Relaxed point defects in SrTa2O6 (Pnma)

Each is one defect in a periodic cell, named by the atoms that it adds and removes. Nearby atoms may have rearranged, and its site needn't be the most stable one. Unless it was free, the lattice is the bulk crystal's, which may come from another functional.

Sr in place of one O atom (O47Sr9Ta16, charge +3, atomic moments summing to 0.4 μB), loosely relaxed in r2SCAN:
72
Lattice="0 7.6388 -5.6248 0 7.6388 5.6248 11.0448 0 0" pbc="T T T"
Ta 3.931 7.683 -5.466
O 8.641 7.288 -4.819
O 5.781 7.425 -4.423
O 0.267 7.409 -4.059
O 3.096 7.364 -3.588
O 9.504 9.549 -3.557
Sr 6.611 9.548 -3.226
Ta 9.47 7.635 -3.038
O 9.471 5.724 -2.653
Ta 1.539 3.775 -2.622
Sr 5.118 5.765 -2.613
Ta 1.473 7.354 -2.554
Ta 1.471 11.745 -2.551
Sr 3.751 9.549 -2.399
O 7.847 3.482 -2.082
O 7.935 7.957 -1.964
O 7.935 11.139 -1.964
O 1.406 5.634 -1.882
O 10.772 3.518 -1.615
O 10.82 7.893 -1.602
O 10.82 11.206 -1.6
O 5.228 3.573 -1.26
O 5.247 7.932 -1.232
O 5.248 11.164 -1.233
O 2.429 8.039 -0.907
O 2.429 11.058 -0.907
O 2.355 3.366 -0.821
O 6.929 5.745 -0.786
O 6.93 13.353 -0.786
Ta 7.065 3.874 -0.271
O 3.862 5.711 -0.164
Sr 10.498 5.701 -0.192
Ta 7.085 7.619 -0.187
Ta 7.083 11.481 -0.189
O 3.863 13.386 -0.166
Sr 10.498 13.396 -0.192
O 7.162 1.91 0.031
Sr 0.359 1.91 0.179
Ta 3.93 3.776 0.16
Sr 0.431 9.548 0.162
O 7.125 9.549 0.198
Ta 3.954 7.619 0.279
Ta 3.953 11.479 0.28
O 4.016 9.549 0.731
O 4.102 1.909 0.805
O 8.639 4.172 0.808
O 8.674 7.248 0.787
O 8.671 11.85 0.788
O 5.779 4.033 1.202
O 5.742 7.371 1.228
O 5.741 11.727 1.228
O 0.266 4.049 1.566
O 0.272 7.358 1.569
O 0.271 11.738 1.568
O 3.094 4.091 2.037
O 3.135 7.215 2.039
O 9.616 9.549 1.988
O 3.133 11.883 2.037
O 1.64 9.549 2.531
Ta 9.469 3.824 2.586
Ta 9.457 7.689 2.578
Sr 5.942 9.549 2.605
Ta 9.455 11.408 2.578
Sr 5.117 5.694 3.013
O 9.471 5.734 2.973
Ta 1.541 7.685 3.002
O 7.848 7.976 3.543
O 1.405 5.826 3.743
O 10.772 7.942 4.01
O 5.229 7.886 4.364
O 2.355 8.092 4.805
Ta 7.067 7.587 5.354

Sr in place of one O atom (O47Sr9Ta16, charge -1, atomic moments summing to 0.7 μB), loosely relaxed in r2SCAN:
72
Lattice="0 7.6388 -5.6248 0 7.6388 5.6248 11.0448 0 0" pbc="T T T"
O 8.624 7.251 -4.833
O 5.791 7.521 -4.43
O 0.204 7.358 -4.101
O 3.144 7.478 -3.588
O 9.491 9.549 -3.567
Sr 6.631 9.544 -3.244
Ta 9.464 7.615 -3.084
O 1.457 9.548 -2.959
O 9.438 5.708 -2.637
Sr 5.008 5.772 -2.583
Ta 1.48 7.532 -2.617
Ta 1.479 11.562 -2.62
Ta 1.556 3.78 -2.543
Sr 3.81 9.547 -2.207
O 7.873 3.453 -2.116
O 1.388 5.704 -2.075
O 7.94 7.945 -1.978
O 7.938 11.149 -1.98
O 10.767 3.521 -1.603
O 10.766 7.874 -1.602
O 10.764 11.226 -1.604
O 5.296 3.505 -1.276
O 5.307 7.895 -1.247
O 5.306 11.204 -1.248
O 2.39 7.986 -0.864
O 2.392 11.113 -0.868
O 2.313 3.401 -0.812
O 6.943 5.733 -0.799
O 6.946 13.363 -0.799
Ta 7.033 3.847 -0.325
O 3.912 5.739 -0.216
Sr 10.546 5.729 -0.247
Ta 7.062 7.609 -0.216
Ta 7.061 11.487 -0.218
O 3.914 13.362 -0.22
Sr 10.545 13.369 -0.248
O 7.293 1.911 0.052
Ta 3.985 0.501 0.248
Sr 0.41 1.91 0.235
Ta 3.987 3.314 0.248
Sr 0.493 9.548 0.166
O 7.149 9.548 0.19
Ta 3.936 7.515 0.291
Ta 3.935 11.585 0.289
O 4.075 9.551 0.608
O 8.627 4.212 0.79
O 8.682 7.237 0.762
O 8.679 11.86 0.764
O 5.793 3.935 1.197
O 5.774 7.345 1.241
O 5.773 11.754 1.239
O 0.204 4.097 1.521
O 0.253 7.373 1.569
O 0.251 11.722 1.566
O 3.142 3.976 2.03
O 9.623 9.548 1.956
O 3.162 7.261 2.074
O 3.159 11.842 2.07
Ta 9.461 3.846 2.541
Ta 9.486 7.683 2.532
O 1.625 9.547 2.489
Sr 5.884 9.55 2.528
Ta 9.486 11.417 2.532
Sr 5.008 5.686 3.038
O 9.437 5.75 2.988
Ta 1.556 7.677 3.085
O 1.393 5.753 3.547
O 7.872 8.002 3.508
O 10.764 7.938 4.023
O 5.295 7.957 4.349
O 2.303 8.053 4.822
Ta 7.03 7.611 5.298

Sr in place of one Ta atom (O48Sr9Ta15, charge -3), loosely relaxed in r2SCAN:
72
Lattice="0 7.6388 -5.6248 0 7.6388 5.6248 11.0448 0 0" pbc="T T T"
Ta 3.936 7.685 -5.41
O 8.679 7.238 -4.85
O 5.812 7.401 -4.394
O 0.204 7.255 -4.052
O 3.212 7.135 -3.616
O 9.547 9.511 -3.61
O 1.677 9.299 -3.314
Sr 5.986 9.593 -3.059
Ta 9.485 7.65 -3.039
Ta 1.587 7.591 -2.665
Ta 1.587 3.848 -2.563
Sr 5.145 5.738 -2.613
O 9.37 5.713 -2.604
Sr 1.734 11.457 -2.484
O 7.885 3.397 -2.079
O 7.76 11.111 -2.08
O 1.383 5.691 -1.99
O 7.874 8.015 -2.044
O 10.747 3.541 -1.582
O 10.788 7.904 -1.611
O 10.516 11.129 -1.463
O 5.299 3.567 -1.276
O 5.282 7.954 -1.249
O 5.21 11.175 -1.189
O 6.979 5.746 -0.851
O 2.378 8.055 -0.843
O 6.96 13.369 -0.762
O 2.326 3.449 -0.744
Ta 7.115 3.853 -0.273
O 3.94 5.774 -0.348
O 2.3 10.97 -0.28
Ta 7.096 11.462 -0.263
Sr 10.565 5.704 -0.223
Ta 7.102 7.606 -0.24
Sr 10.534 13.341 -0.233
O 3.915 13.362 -0.185
O 7.18 1.898 0.145
Sr 0.402 1.929 0.231
Ta 3.973 3.835 0.209
Ta 3.951 7.674 0.178
Sr 0.382 9.535 0.244
O 7.172 9.535 0.183
Ta 3.95 11.433 0.326
O 4.152 1.915 0.768
O 8.612 4.252 0.762
O 8.695 7.266 0.759
O 4.201 9.504 0.838
O 8.672 11.836 0.778
O 5.872 4.081 1.172
O 5.802 7.33 1.194
O 5.852 11.71 1.258
O 0.029 4.065 1.495
O 0.247 7.356 1.594
O 0.25 11.739 1.612
O 3.514 4.408 1.89
O 3.134 7.248 1.974
O 9.587 9.545 1.994
O 3.252 11.848 2.174
Ta 9.544 3.783 2.589
Ta 9.467 7.656 2.609
Sr 5.988 9.545 2.593
O 1.587 9.578 2.644
Ta 9.485 11.422 2.573
Sr 5.198 5.715 3.019
O 9.385 5.754 3.016
Ta 1.57 7.596 3.04
O 7.839 8.006 3.566
O 1.358 5.984 3.872
O 10.71 8.001 4.035
O 5.262 7.881 4.391
O 2.412 8.15 4.835
Ta 7.088 7.617 5.407

Sr in place of one Ta atom (O48Sr9Ta15, charge -2, atomic moments summing to 0.9 μB), loosely relaxed in r2SCAN:
72
Lattice="0 7.6388 -5.6248 0 7.6388 5.6248 11.0448 0 0" pbc="T T T"
Ta 3.94 7.68 -5.404
O 8.68 7.243 -4.846
O 5.805 7.403 -4.396
O 0.207 7.264 -4.051
O 3.212 7.144 -3.615
O 9.547 9.518 -3.603
O 1.659 9.307 -3.319
Sr 5.982 9.59 -3.057
Ta 9.481 7.653 -3.035
Ta 1.585 7.586 -2.66
Ta 1.586 3.852 -2.568
Sr 5.157 5.743 -2.615
O 9.375 5.715 -2.609
Sr 1.747 11.449 -2.479
O 7.886 3.401 -2.075
O 7.752 11.109 -2.074
O 1.389 5.695 -1.993
O 7.872 8.016 -2.04
O 10.755 3.546 -1.579
O 10.79 7.909 -1.612
O 10.53 11.138 -1.475
O 5.306 3.568 -1.271
O 5.283 7.955 -1.254
O 5.209 11.173 -1.184
O 6.984 5.744 -0.838
O 2.379 8.063 -0.849
O 6.959 13.367 -0.752
O 2.324 3.445 -0.745
O 3.939 5.772 -0.358
Ta 7.12 3.851 -0.272
O 2.306 10.962 -0.289
Sr 10.569 5.726 -0.241
Ta 7.106 7.609 -0.237
Ta 7.095 11.462 -0.25
Sr 10.528 13.344 -0.22
O 3.907 13.359 -0.187
O 7.181 1.899 0.148
Sr 0.389 1.913 0.218
Ta 3.969 3.836 0.193
Ta 3.957 7.666 0.16
Sr 0.372 9.531 0.245
O 7.173 9.536 0.186
Ta 3.961 11.441 0.33
O 4.139 1.92 0.765
O 8.638 4.244 0.761
O 8.698 7.266 0.763
O 4.191 9.505 0.84
O 8.681 11.826 0.776
O 5.875 4.077 1.174
O 5.793 7.335 1.189
O 5.849 11.706 1.265
O 0.02 4.07 1.497
O 0.248 7.35 1.59
O 0.256 11.736 1.61
O 3.506 4.428 1.878
O 3.129 7.246 1.966
O 9.592 9.542 2.01
O 3.255 11.848 2.174
Ta 9.504 3.779 2.61
Ta 9.459 7.652 2.608
Sr 5.992 9.539 2.599
O 1.594 9.577 2.641
Ta 9.488 11.424 2.579
Sr 5.212 5.719 3.017
O 9.38 5.748 3.021
Ta 1.568 7.615 3.019
O 7.836 8 3.569
O 1.36 5.978 3.865
O 10.72 7.982 4.029
O 5.256 7.883 4.395
O 2.399 8.121 4.836
Ta 7.092 7.618 5.411

Ta in place of one O atom (O47Sr8Ta17, charge +1), loosely relaxed in r2SCAN:
72
Lattice="0 7.6388 -5.6248 0 7.6388 5.6248 11.0448 0 0" pbc="T T T"
Ta 3.934 7.674 -5.417
O 8.675 7.269 -4.826
O 5.791 7.383 -4.412
O 0.271 7.45 -4.034
O 3.133 7.185 -3.658
O 9.581 9.564 -3.585
Sr 6.244 9.564 -3.135
Ta 9.53 7.673 -3.035
O 1.813 9.536 -2.833
Ta 1.556 3.804 -2.576
O 9.443 5.737 -2.631
Sr 5.073 5.757 -2.606
Ta 1.553 11.565 -2.598
Ta 1.598 7.478 -2.498
O 7.843 3.479 -2.059
O 7.943 8.026 -1.996
O 7.905 11.096 -1.999
O 1.458 5.686 -1.879
O 10.763 3.547 -1.574
O 10.823 7.875 -1.556
O 10.783 11.213 -1.599
Ta 3.435 9.31 -1.429
O 5.229 8.073 -1.307
O 5.23 11.148 -1.268
O 5.244 3.527 -1.235
O 2.348 3.353 -0.776
O 6.897 5.762 -0.801
O 2.323 11.065 -0.772
O 6.941 13.362 -0.786
O 3.86 5.65 -0.302
Ta 7.073 3.876 -0.246
Sr 10.539 5.725 -0.193
Ta 7.067 7.646 -0.239
Ta 7.116 11.489 -0.219
O 3.9 13.377 -0.224
Sr 10.588 13.394 -0.192
O 7.157 1.922 0.121
Sr 0.418 1.893 0.221
Ta 3.941 3.718 0.211
Sr 0.323 9.57 0.224
O 7.117 9.572 0.204
Ta 3.939 7.463 0.278
Ta 4.002 11.501 0.281
O 4.016 9.525 0.651
O 8.658 4.208 0.783
O 8.646 7.293 0.774
O 8.696 11.841 0.777
O 4.101 1.894 0.868
O 5.778 4.087 1.205
O 5.776 7.388 1.224
O 5.773 11.744 1.222
O 0.267 4.049 1.576
O 0.227 7.38 1.589
O 0.268 11.75 1.613
O 3.135 4.249 1.99
O 9.585 9.564 2.045
O 3.085 7.221 2.06
O 3.164 11.811 2.062
Ta 9.477 3.81 2.589
Ta 9.439 7.68 2.59
Sr 5.939 9.538 2.591
O 1.589 9.552 2.618
Ta 9.462 11.445 2.613
Sr 5.096 5.724 3.026
O 9.422 5.736 2.973
Ta 1.522 7.629 3.042
O 1.401 5.739 3.64
O 7.836 8.002 3.572
O 10.74 7.913 4.044
O 5.243 7.909 4.395
O 2.343 8.045 4.838
Ta 7.09 7.608 5.399

Ta in place of one O atom (O47Sr8Ta17, charge +3), loosely relaxed in r2SCAN:
72
Lattice="0 7.6388 -5.6248 0 7.6388 5.6248 11.0448 0 0" pbc="T T T"
Ta 3.924 7.611 -5.42
O 8.645 7.265 -4.83
O 5.763 7.406 -4.411
O 0.237 7.395 -4.139
O 9.581 9.549 -3.588
O 3.182 7.39 -3.523
Ta 9.413 7.656 -3.071
Sr 6.259 9.547 -3.069
Ta 3.08 9.549 -2.677
Ta 1.578 3.81 -2.613
O 9.468 5.746 -2.65
Sr 5.081 5.752 -2.602
Ta 1.386 7.399 -2.642
O 7.858 3.476 -2.053
O 7.906 8 -1.996
O 7.904 11.097 -1.997
O 1.537 5.66 -1.889
O 10.788 3.572 -1.608
O 10.823 7.909 -1.627
O 10.82 11.193 -1.624
O 5.212 3.528 -1.208
O 5.297 7.926 -1.234
O 5.295 11.172 -1.235
O 2.579 8.228 -1.071
O 2.578 10.869 -1.073
O 2.382 3.372 -0.793
O 6.93 5.736 -0.772
O 6.929 13.362 -0.773
Ta 7.057 3.851 -0.245
O 3.841 5.732 -0.154
Sr 10.522 5.724 -0.223
Ta 7.109 7.611 -0.195
Ta 7.108 11.484 -0.196
O 3.839 13.367 -0.155
Sr 10.521 13.372 -0.224
Sr 0.371 1.909 0.126
O 7.149 1.91 0.128
Ta 3.921 3.849 0.206
Ta 4.007 7.688 0.224
Sr 0.408 9.547 0.212
O 7.15 9.549 0.196
Ta 4.007 11.412 0.225
O 8.642 4.197 0.796
O 8.702 7.254 0.785
O 4.061 9.55 0.805
O 8.696 11.848 0.788
O 3.918 1.911 1.079
O 5.763 4.053 1.215
O 5.754 7.385 1.219
O 5.751 11.714 1.218
O 0.235 4.061 1.484
O 0.286 7.362 1.573
O 0.284 11.733 1.572
O 3.138 7.252 1.974
O 9.62 9.549 2.032
O 3.134 11.851 1.973
O 3.183 4.07 2.102
Ta 9.413 3.8 2.551
Ta 9.471 7.672 2.594
O 1.627 9.549 2.604
Sr 5.965 9.549 2.613
Ta 9.469 11.422 2.594
Ta 1.381 4.058 2.983
Sr 5.079 5.707 3.022
O 9.467 5.713 2.976
Ta 1.58 7.647 3.013
O 7.86 7.983 3.572
O 1.544 5.798 3.733
O 10.789 7.887 4.017
O 5.213 7.932 4.417
O 2.38 8.086 4.834
Ta 7.059 7.606 5.38

Ta in place of one O atom (O47Sr8Ta17, charge +5), loosely relaxed in r2SCAN:
72
Lattice="0 7.6388 -5.6248 0 7.6388 5.6248 11.0448 0 0" pbc="T T T"
Ta 3.962 7.625 -5.437
O 8.654 7.266 -4.854
O 5.791 7.382 -4.438
O 0.277 7.44 -4.063
O 9.505 9.549 -3.572
O 3.155 7.607 -3.433
Sr 6.515 9.551 -3.186
Ta 9.447 7.637 -3.081
O 9.497 5.737 -2.664
Ta 1.583 3.793 -2.604
Sr 5.095 5.756 -2.649
Ta 1.408 7.433 -2.522
Ta 3.562 9.538 -2.534
Ta 1.412 11.669 -2.519
O 7.828 3.525 -2.099
O 7.898 7.927 -2.015
O 7.901 11.17 -2.014
O 1.492 5.69 -1.91
O 10.785 3.565 -1.58
O 10.797 7.931 -1.597
O 10.802 11.168 -1.595
O 4.944 8.165 -1.453
O 4.969 10.952 -1.44
O 5.191 3.536 -1.235
O 2.432 8.228 -0.97
O 2.446 10.851 -0.986
O 2.385 3.381 -0.767
O 6.86 5.77 -0.808
O 6.86 13.33 -0.808
Ta 7.074 3.877 -0.277
Sr 10.572 5.71 -0.177
Ta 7.198 7.609 -0.205
Ta 7.188 11.49 -0.209
Sr 10.567 13.386 -0.175
O 3.835 5.72 -0.094
O 3.833 13.377 -0.099
O 7.143 1.911 0.018
O 7.129 9.548 0.097
Sr 0.377 1.911 0.154
Ta 3.961 3.832 0.189
Ta 3.946 7.71 0.229
Sr 0.369 9.547 0.235
Ta 3.954 11.391 0.225
O 8.654 4.195 0.773
O 8.721 7.254 0.769
O 8.712 11.842 0.769
O 4.006 9.55 0.861
O 5.724 7.419 1.075
O 5.723 11.68 1.085
O 4.137 1.907 1.152
O 5.791 4.076 1.187
O 0.281 4.02 1.564
O 0.291 7.375 1.604
O 0.288 11.72 1.6
O 3.13 7.241 1.997
O 3.126 11.86 1.992
O 9.599 9.548 2.051
O 3.155 3.841 2.192
Ta 9.449 3.821 2.543
Ta 9.493 7.678 2.632
O 1.637 9.549 2.629
Sr 5.966 9.55 2.596
Ta 9.49 11.417 2.628
Sr 5.098 5.704 2.974
O 9.498 5.721 2.965
Ta 1.584 7.672 3.024
O 7.828 7.933 3.525
O 1.493 5.77 3.717
O 10.785 7.895 4.048
O 5.191 7.923 4.389
O 2.384 8.079 4.861
Ta 7.075 7.585 5.348

Ta in place of one O atom (O47Sr8Ta17, charge +7), loosely relaxed in r2SCAN:
72
Lattice="0 7.6388 -5.6248 0 7.6388 5.6248 11.0448 0 0" pbc="T T T"
Ta 3.945 7.485 -5.5
O 8.624 7.26 -4.85
O 5.717 7.512 -4.473
O 0.253 7.373 -4.116
O 3.283 7.966 -3.584
O 9.489 9.548 -3.529
Sr 6.576 9.548 -3.201
Ta 9.432 7.61 -3.098
O 1.566 9.549 -2.827
O 9.47 5.724 -2.657
Ta 1.551 3.789 -2.577
Sr 5.189 5.838 -2.639
Ta 1.392 7.518 -2.628
Ta 1.392 11.579 -2.628
O 7.822 3.539 -2.109
Ta 3.567 9.547 -2.088
O 1.57 5.747 -2.043
O 7.884 7.896 -2.013
O 7.882 11.199 -2.012
O 10.817 3.578 -1.578
O 10.823 7.86 -1.628
O 10.822 11.237 -1.628
O 4.952 8.232 -1.439
O 4.95 10.864 -1.44
O 5.167 3.56 -1.267
O 2.51 8.22 -0.928
O 2.51 10.877 -0.929
O 2.374 3.374 -0.755
O 6.832 5.772 -0.753
O 6.833 13.325 -0.753
Ta 7.078 3.865 -0.311
Sr 10.601 5.741 -0.226
O 3.82 5.778 -0.214
Ta 7.227 7.617 -0.198
Ta 7.227 11.481 -0.197
O 3.822 13.319 -0.215
Sr 10.601 13.354 -0.225
O 7.144 1.91 -0.02
Ta 3.943 3.973 0.126
O 7.126 9.549 0.121
Sr 0.387 1.91 0.192
Sr 0.327 9.548 0.205
Ta 3.96 7.684 0.387
Ta 3.959 11.415 0.387
O 8.621 4.198 0.776
O 8.752 7.263 0.758
O 8.751 11.835 0.759
O 4.009 9.549 0.882
O 5.736 7.4 1.095
O 5.736 11.697 1.094
O 5.716 3.945 1.152
O 0.251 4.084 1.509
O 0.289 7.392 1.602
O 0.289 11.703 1.601
O 3.28 3.495 2.041
O 3.159 7.19 2.032
O 3.157 11.91 2.03
O 9.591 9.548 2.07
Ta 9.431 3.847 2.528
Ta 9.503 7.675 2.62
O 1.689 9.548 2.596
Sr 6.008 9.55 2.623
Ta 9.503 11.422 2.62
Sr 5.191 5.621 2.986
O 9.469 5.734 2.968
Ta 1.551 7.668 3.049
O 7.822 7.919 3.516
O 1.569 5.712 3.582
O 10.816 7.881 4.047
O 5.168 7.899 4.357
O 2.373 8.083 4.872
Ta 7.079 7.594 5.314

Ta in place of one O atom (O47Sr8Ta17, charge -1), loosely relaxed in r2SCAN:
72
Lattice="0 7.6388 -5.6248 0 7.6388 5.6248 11.0448 0 0" pbc="T T T"
Ta 3.855 7.63 -5.3
O 8.626 7.24 -4.846
O 5.791 7.384 -4.367
O 0.185 7.387 -4.12
O 9.52 9.547 -3.628
O 3.322 7.276 -3.347
Ta 3.171 9.541 -3.225
Ta 9.43 7.651 -3.097
Sr 6.3 9.551 -3.027
Ta 1.445 7.608 -2.653
Ta 1.448 11.482 -2.658
Ta 1.592 3.865 -2.626
Sr 5.1 5.712 -2.571
O 9.428 5.731 -2.628
O 7.849 3.456 -2.061
O 1.457 5.704 -2.034
O 7.909 7.989 -1.996
O 7.909 11.108 -1.996
O 10.763 3.57 -1.598
O 10.775 7.953 -1.639
O 10.778 11.14 -1.64
O 5.236 3.606 -1.192
O 5.296 7.934 -1.223
O 5.294 11.163 -1.221
O 2.362 3.484 -0.82
O 6.958 5.746 -0.782
O 2.375 8.094 -0.831
O 2.374 11.007 -0.827
O 6.954 13.354 -0.783
Ta 7.01 3.856 -0.25
Sr 10.574 5.744 -0.259
Sr 10.58 13.352 -0.26
Ta 7.093 7.612 -0.171
Ta 7.092 11.495 -0.171
O 3.85 5.772 -0.132
O 3.854 13.327 -0.126
Sr 0.493 1.908 0.136
O 7.142 1.911 0.142
Ta 3.935 7.699 0.172
Sr 0.435 9.549 0.216
O 7.175 9.55 0.199
Ta 3.933 11.405 0.173
Ta 3.863 3.836 0.317
O 4.225 1.916 0.65
O 8.629 4.216 0.781
O 8.707 7.243 0.786
O 4.105 9.55 0.835
O 8.709 11.853 0.784
O 5.796 7.382 1.241
O 5.8 11.718 1.244
O 5.794 4.083 1.254
O 0.186 4.069 1.503
O 0.255 7.371 1.557
O 0.257 11.726 1.559
O 3.18 7.288 2.009
O 9.607 9.549 2.027
O 3.181 11.808 2.014
O 3.329 4.169 2.275
Ta 9.433 3.807 2.531
Ta 9.468 7.672 2.601
Sr 5.885 9.55 2.642
Ta 9.47 11.425 2.6
O 1.579 9.548 2.654
O 9.43 5.726 2.997
Ta 1.59 7.592 2.995
Sr 5.095 5.751 3.055
O 1.461 5.749 3.581
O 7.847 8.004 3.564
O 10.764 7.886 4.026
O 5.233 7.857 4.435
O 2.358 7.966 4.805
Ta 7.004 7.611 5.377

Ta in place of one O atom (O47Sr8Ta17, charge -3), loosely relaxed in r2SCAN:
72
Lattice="0 7.6388 -5.6248 0 7.6388 5.6248 11.0448 0 0" pbc="T T T"
Ta 3.918 7.808 -5.324
O 8.688 7.242 -4.876
O 5.866 7.358 -4.384
O 0.21 7.363 -4.093
O 9.554 9.551 -3.561
Ta 3.211 9.55 -3.476
O 3.376 7.336 -3.378
Ta 9.479 7.643 -3.067
Sr 6.297 9.546 -3.041
O 9.396 5.696 -2.654
Ta 1.586 3.818 -2.64
Sr 5.079 5.696 -2.583
Ta 1.523 7.596 -2.627
O 1.263 9.546 -2.608
Ta 1.522 11.497 -2.633
O 7.87 3.433 -2.074
O 1.401 5.688 -2.121
O 7.896 7.953 -2.026
O 7.893 11.143 -2.026
O 10.781 3.511 -1.628
O 10.703 7.8 -1.573
O 10.703 11.297 -1.576
O 5.256 3.451 -1.17
O 5.286 7.881 -1.221
O 5.286 11.215 -1.219
O 2.399 3.451 -0.938
O 6.937 5.719 -0.815
O 2.349 7.978 -0.767
O 2.351 11.116 -0.771
O 6.936 13.378 -0.814
Sr 10.588 5.701 -0.269
Sr 10.589 13.397 -0.268
Ta 7.074 3.839 -0.233
Ta 7.085 7.592 -0.217
Ta 7.082 11.502 -0.216
O 3.868 5.725 -0.06
O 3.876 13.372 -0.058
Sr 0.441 9.549 0.115
O 7.162 9.548 0.133
Sr 0.593 1.91 0.201
O 7.222 1.91 0.177
Ta 3.942 7.638 0.2
Ta 3.938 11.461 0.2
Ta 3.926 3.658 0.301
O 8.689 4.219 0.75
O 8.686 7.231 0.759
O 4.119 9.549 0.772
O 8.685 11.865 0.757
O 5.867 4.103 1.236
O 5.829 7.375 1.25
O 5.83 11.72 1.253
O 0.207 4.091 1.528
O 0.224 7.364 1.524
O 0.224 11.73 1.523
O 9.581 9.548 1.941
O 3.213 7.293 2.039
O 3.21 11.806 2.038
O 3.38 4.12 2.247
O 1.575 9.546 2.443
Ta 9.476 3.827 2.561
Ta 9.482 7.686 2.558
Sr 5.943 9.548 2.575
Ta 9.484 11.421 2.555
Sr 5.078 5.761 3.044
O 9.394 5.763 2.974
Ta 1.585 7.637 2.979
O 1.406 5.768 3.501
O 7.868 8.026 3.553
O 10.78 7.947 3.996
O 5.253 8.009 4.456
O 2.392 7.999 4.69
Ta 7.068 7.618 5.395

Ta in place of one O atom (O47Sr8Ta17, charge +2, atomic moments summing to 0.7 μB), loosely relaxed in r2SCAN:
72
Lattice="0 7.6388 -5.6248 0 7.6388 5.6248 11.0448 0 0" pbc="T T T"
Ta 3.945 7.686 -5.436
O 8.68 7.269 -4.82
O 5.788 7.387 -4.419
O 0.271 7.456 -4.069
O 3.142 7.174 -3.657
O 9.579 9.562 -3.579
Sr 6.245 9.565 -3.148
Ta 9.529 7.674 -3.036
O 1.828 9.526 -2.805
Ta 1.548 3.798 -2.577
O 9.444 5.744 -2.632
Sr 5.087 5.761 -2.599
Ta 1.585 7.456 -2.587
Ta 1.557 11.568 -2.6
O 7.841 3.492 -2.056
O 7.932 8.03 -2.004
O 7.902 11.095 -2.002
O 1.46 5.693 -1.9
O 10.763 3.551 -1.578
O 10.852 7.875 -1.575
O 10.789 11.21 -1.599
Ta 3.421 9.303 -1.396
O 5.18 8.075 -1.312
O 5.21 11.112 -1.258
O 5.241 3.538 -1.229
O 2.346 3.365 -0.777
O 6.894 5.77 -0.792
O 2.351 11.055 -0.782
O 6.936 13.355 -0.777
O 3.865 5.673 -0.273
Ta 7.079 3.878 -0.241
Sr 10.559 5.723 -0.197
Ta 7.108 7.648 -0.246
Ta 7.12 11.483 -0.225
O 3.896 13.375 -0.219
Sr 10.578 13.38 -0.201
O 7.157 1.92 0.112
Sr 0.401 1.91 0.206
Ta 3.939 3.719 0.21
Sr 0.275 9.578 0.229
O 7.117 9.564 0.201
Ta 3.959 7.47 0.342
Ta 4.002 11.523 0.316
O 3.979 9.531 0.671
O 8.665 4.207 0.785
O 8.66 7.292 0.765
O 8.694 11.83 0.774
O 4.091 1.892 0.876
O 5.779 4.083 1.206
O 5.766 7.394 1.2
O 5.773 11.736 1.225
O 0.272 4.046 1.577
O 0.227 7.387 1.586
O 0.265 11.747 1.609
O 3.139 4.25 1.99
O 3.083 7.226 2.051
O 9.575 9.561 2.052
O 3.163 11.82 2.076
Ta 9.481 3.81 2.59
Ta 9.435 7.677 2.595
O 1.592 9.548 2.612
Sr 5.97 9.549 2.61
Ta 9.458 11.449 2.613
Sr 5.116 5.697 3.041
O 9.424 5.737 2.973
Ta 1.5 7.634 3.053
O 1.406 5.741 3.634
O 7.832 7.99 3.57
O 10.743 7.912 4.043
O 5.241 7.903 4.386
O 2.344 8.046 4.835
Ta 7.096 7.604 5.403

Ta in place of one O atom (O47Sr8Ta17, charge +4, atomic moments summing to 0.8 μB), loosely relaxed in r2SCAN:
72
Lattice="0 7.6388 -5.6248 0 7.6388 5.6248 11.0448 0 0" pbc="T T T"
Ta 3.931 7.614 -5.452
O 8.649 7.277 -4.821
O 5.754 7.403 -4.42
O 0.264 7.379 -4.107
O 9.605 9.549 -3.568
O 3.163 7.487 -3.506
Ta 9.423 7.651 -3.066
Sr 6.313 9.548 -3.081
Ta 3.183 9.55 -2.693
Ta 1.564 3.786 -2.63
O 9.476 5.745 -2.645
Sr 5.105 5.756 -2.611
Ta 1.391 7.363 -2.591
Ta 1.389 11.734 -2.59
O 7.85 3.483 -2.05
O 7.92 7.995 -1.987
O 7.919 11.101 -1.987
O 1.497 5.653 -1.885
O 10.791 3.559 -1.61
O 10.84 7.908 -1.611
O 10.839 11.193 -1.609
O 5.211 3.532 -1.224
O 5.283 7.933 -1.245
O 5.282 11.166 -1.246
O 2.579 8.246 -1.105
O 2.579 10.85 -1.107
O 2.383 3.365 -0.811
O 6.927 5.738 -0.767
O 6.927 13.36 -0.768
Ta 7.06 3.852 -0.241
O 3.824 5.727 -0.153
Sr 10.501 5.714 -0.207
Ta 7.11 7.613 -0.198
Ta 7.109 11.481 -0.199
O 3.824 13.372 -0.154
Sr 10.5 13.382 -0.207
Sr 0.37 1.909 0.14
O 7.144 1.91 0.121
Ta 3.929 3.846 0.174
Ta 4.008 7.687 0.231
Sr 0.378 9.547 0.21
O 7.137 9.549 0.194
Ta 4.008 11.412 0.231
O 8.646 4.184 0.806
O 8.69 7.256 0.794
O 4.035 9.55 0.8
O 8.684 11.846 0.798
O 3.966 1.911 1.061
O 5.753 4.056 1.205
O 5.734 7.388 1.21
O 5.732 11.71 1.209
O 0.263 4.078 1.518
O 0.279 7.363 1.571
O 0.277 11.731 1.569
O 3.122 7.233 1.971
O 9.61 9.548 2.035
O 3.118 11.868 1.968
O 3.162 3.973 2.118
Ta 9.422 3.805 2.557
Ta 9.463 7.675 2.601
O 1.634 9.549 2.561
Sr 5.973 9.549 2.61
Ta 9.462 11.419 2.6
Sr 5.103 5.703 3.013
O 9.476 5.714 2.98
Ta 1.566 7.673 2.996
O 7.852 7.975 3.575
O 1.5 5.806 3.739
O 10.791 7.901 4.015
O 5.211 7.928 4.401
O 2.382 8.094 4.816
Ta 7.062 7.604 5.383
